Relaxed surfaces of K3TaO4 (Pmn21)

Miller indices refer to the conventional cell with roughly a = 8.4 Å, b = 6.6 Å, c = 6.0 Å. A slab's termination, or an adsorbate's site, needn't be the most stable one. Unless it was free, the lattice is the bulk crystal's, which may come from another functional.

A (110) slab (12 K, 16 O and 4 Ta atoms), relaxed in r2SCAN:
32
Lattice="6.1524 0 0 0 10.6546 0 0 0 25.1168" pbc="T T F"
K 3.183 9.89 7.934
K 0.089 7.715 8.208
O 0.637 10.232 8.288
O 3.69 7.445 8.653
K 3.21 3.168 8.943
O 0.8 2.444 9.39
O 4.342 0.927 9.462
Ta 0.042 0.768 9.588
O 1.235 6.77 10.247
Ta 3.086 6.819 10.295
O 3.691 5.087 10.632
K 0.135 4.517 10.865
O 0.451 0.109 11.282
K 3.189 10.617 11.637
O 3.603 7.981 11.652
K 0.114 8.247 12.083
K 3.19 3.918 13.034
K 0.113 1.547 13.48
O 0.527 4.184 13.465
O 3.527 1.401 13.834
K 3.211 7.648 14.252
O 0.615 7.077 14.485
Ta 0.01 5.346 14.822
O 4.311 5.395 14.87
Ta 3.119 0.742 15.529
O 1.265 0.583 15.654
O 3.876 9.72 15.727
K 0.134 8.996 16.174
O 0.614 4.72 16.464
O 3.713 1.932 16.829
K 3.166 4.449 16.909
K 0.107 2.275 17.183
